Relaxed crystal structures

CdZn4Te5 (R3m), relaxed in HSE06+D3:
{"group": "R3m", "cell": {"a": 4.322, "c": 53.252}, "sites": [["Cd", "3a", 0, 0, 0], ["Zn", "3a", 0, 0, 0.198], ["Zn", "3a", 0, 0, 0.4013], ["Zn", "3a", 0, 0, 0.5963], ["Zn", "3a", 0, 0, 0.7996], ["Te", "3a", 0, 0, 0.052], ["Te", "3a", 0, 0, 0.2472], ["Te", "3a", 0, 0, 0.4504], ["Te", "3a", 0, 0, 0.6454], ["Te", "3a", 0, 0, 0.8488]]}

MgZn4Te5 (R3m), relaxed in HSE06+D3:
{"group": "R3m", "cell": {"a": 4.308, "c": 53.063}, "sites": [["Mg", "3a", 0, 0, 0], ["Zn", "3a", 0, 0, 0.1989], ["Zn", "3a", 0, 0, 0.4015], ["Zn", "3a", 0, 0, 0.5976], ["Zn", "3a", 0, 0, 0.8001], ["Te", "3a", 0, 0, 0.0518], ["Te", "3a", 0, 0, 0.2482], ["Te", "3a", 0, 0, 0.4508], ["Te", "3a", 0, 0, 0.647], ["Te", "3a", 0, 0, 0.8495]]}

Zn4BeTe5 (R3m), relaxed in HSE06+D3:
{"group": "R3m", "cell": {"a": 4.202, "c": 51.669}, "sites": [["Be", "3a", 0, 0, 0], ["Zn", "3a", 0, 0, 0.2009], ["Zn", "3a", 0, 0, 0.3977], ["Zn", "3a", 0, 0, 0.6026], ["Zn", "3a", 0, 0, 0.7993], ["Te", "3a", 0, 0, 0.0465], ["Te", "3a", 0, 0, 0.2513], ["Te", "3a", 0, 0, 0.4481], ["Te", "3a", 0, 0, 0.6532], ["Te", "3a", 0, 0, 0.8497]]}

MgZn4Te4Se (R3m), relaxed in HSE06+D3:
{"group": "R3m", "cell": {"a": 4.255, "c": 52.001}, "sites": [["Mg", "3a", 0, 0, 0], ["Zn", "3a", 0, 0, 0.2047], ["Zn", "3a", 0, 0, 0.4036], ["Zn", "3a", 0, 0, 0.6055], ["Zn", "3a", 0, 0, 0.8041], ["Te", "3a", 0, 0, 0.053], ["Te", "3a", 0, 0, 0.255], ["Te", "3a", 0, 0, 0.4539], ["Se", "3a", 0, 0, 0.6525], ["Te", "3a", 0, 0, 0.8544]]}

Sr4PbTe4Se (R3m), relaxed in HSE06+D3:
{"group": "R3m", "cell": {"a": 4.558, "c": 55.974}, "sites": [["Pb", "3a", 0, 0, 0], ["Sr", "3a", 0, 0, 0.1971], ["Sr", "3a", 0, 0, 0.401], ["Sr", "3a", 0, 0, 0.5991], ["Sr", "3a", 0, 0, 0.795], ["Se", "3a", 0, 0, 0.0979], ["Te", "3a", 0, 0, 0.3002], ["Te", "3a", 0, 0, 0.4961], ["Te", "3a", 0, 0, 0.6997], ["Te", "3a", 0, 0, 0.8981]]}

ZnTe (R3m), relaxed in HSE06+D3:
{"group": "R3m", "cell": {"a": 4.261, "c": 52.553}, "sites": [["Zn", "3a", 0, 0, 0], ["Zn", "3a", 0, 0, 0.4001], ["Zn", "3a", 0, 0, 0.1334], ["Zn", "3a", 0, 0, 0.8665], ["Zn", "3a", 0, 0, 0.2666], ["Te", "3a", 0, 0, 0.0498], ["Te", "3a", 0, 0, 0.4499], ["Te", "3a", 0, 0, 0.183], ["Te", "3a", 0, 0, 0.9163], ["Te", "3a", 0, 0, 0.3164]]}

Sr4SnTe4Se (R3m), relaxed in HSE06+D3:
{"group": "R3m", "cell": {"a": 4.537, "c": 55.834}, "sites": [["Sn", "3a", 0, 0, 0], ["Sr", "3a", 0, 0, 0.1973], ["Sr", "3a", 0, 0, 0.4002], ["Sr", "3a", 0, 0, 0.5998], ["Sr", "3a", 0, 0, 0.7947], ["Se", "3a", 0, 0, 0.0974], ["Te", "3a", 0, 0, 0.3015], ["Te", "3a", 0, 0, 0.4961], ["Te", "3a", 0, 0, 0.6985], ["Te", "3a", 0, 0, 0.8986]]}

ZnTe (P6422), relaxed in HSE06+D3:
{"group": "P6_422", "cell": {"a": 4.23, "c": 9.576}, "sites": [["Zn", "3c", 0.5, 0, 0], ["Te", "3d", 0.5, 0, 0.5]]}
